Relaxed structures: CsBe4As3

In CsBe4As3, every Cs atom was replaced by Na, K or Rb. Each began in the structure of CsBe4As3, and the atoms and the lattice relaxed within its symmetry.

CsBe4As3 (P4/mmm), relaxed in PBEsol (VASP):
{"group": "P4/mmm", "cell": {"a": 3.781, "c": 10.249}, "sites": [["As", "1b", 0, 0, 0.5], ["As", "2h", 0.5, 0.5, 0.238], ["Be", "4i", 0, 0.5, 0.358], ["Cs", "1a", 0, 0, 0]]}

CsBe4As3 (P4/mmm), relaxed in LDA (GPAW):
{"group": "P4/mmm", "cell": {"a": 3.744, "c": 10.114}, "sites": [["As", "1b", 0, 0, 0.5], ["As", "2h", 0.5, 0.5, 0.2365], ["Be", "4i", 0, 0.5, 0.3572], ["Cs", "1a", 0, 0, 0]]}

NaBe4As3 (P4/mmm), relaxed in PBEsol (VASP):
{"group": "P4/mmm", "cell": {"a": 3.703, "c": 9.384}, "sites": [["As", "1b", 0, 0, 0.5], ["As", "2h", 0.5, 0.5, 0.2075], ["Be", "4i", 0, 0.5, 0.3431], ["Na", "1a", 0, 0, 0]]}

NaBe4As3 (P4/mmm), relaxed in LDA (GPAW):
{"group": "P4/mmm", "cell": {"a": 3.669, "c": 9.255}, "sites": [["As", "1b", 0, 0, 0.5], ["As", "2h", 0.5, 0.5, 0.2057], ["Be", "4i", 0, 0.5, 0.3422], ["Na", "1a", 0, 0, 0]]}

KBe4As3 (P4/mmm), relaxed in PBEsol (VASP):
{"group": "P4/mmm", "cell": {"a": 3.742, "c": 9.751}, "sites": [["As", "1b", 0, 0, 0.5], ["As", "2h", 0.5, 0.5, 0.2219], ["Be", "4i", 0, 0.5, 0.3499], ["K", "1a", 0, 0, 0]]}

KBe4As3 (P4/mmm), relaxed in LDA (GPAW):
{"group": "P4/mmm", "cell": {"a": 3.704, "c": 9.566}, "sites": [["As", "1b", 0, 0, 0.5], ["As", "2h", 0.5, 0.5, 0.2185], ["Be", "4i", 0, 0.5, 0.3482], ["K", "1a", 0, 0, 0]]}

RbBe4As3 (P4/mmm), relaxed in PBEsol (VASP):
{"group": "P4/mmm", "cell": {"a": 3.76, "c": 9.97}, "sites": [["As", "1b", 0, 0, 0.5], ["As", "2h", 0.5, 0.5, 0.2293], ["Be", "4i", 0, 0.5, 0.3536], ["Rb", "1a", 0, 0, 0]]}

RbBe4As3 (P4/mmm), relaxed in LDA (GPAW):
{"group": "P4/mmm", "cell": {"a": 3.723, "c": 9.809}, "sites": [["As", "1b", 0, 0, 0.5], ["As", "2h", 0.5, 0.5, 0.2268], ["Be", "4i", 0, 0.5, 0.3523], ["Rb", "1a", 0, 0, 0]]}

RbBe4As3 (P4/mmm), held on the lattice of CsBe4As3, relaxed in PBEsol (VASP):
{"group": "P4/mmm", "cell": {"a": 3.781, "c": 10.249}, "sites": [["As", "1b", 0, 0, 0.5], ["As", "2h", 0.5, 0.5, 0.2349], ["Be", "4i", 0, 0.5, 0.3561], ["Rb", "1a", 0, 0, 0]]}

RbBe4As3 (P4/mmm), held on the lattice of CsBe4As3, relaxed in LDA (GPAW):
{"group": "P4/mmm", "cell": {"a": 3.744, "c": 10.114}, "sites": [["As", "1b", 0, 0, 0.5], ["As", "2h", 0.5, 0.5, 0.2329], ["Be", "4i", 0, 0.5, 0.355], ["Rb", "1a", 0, 0, 0]]}
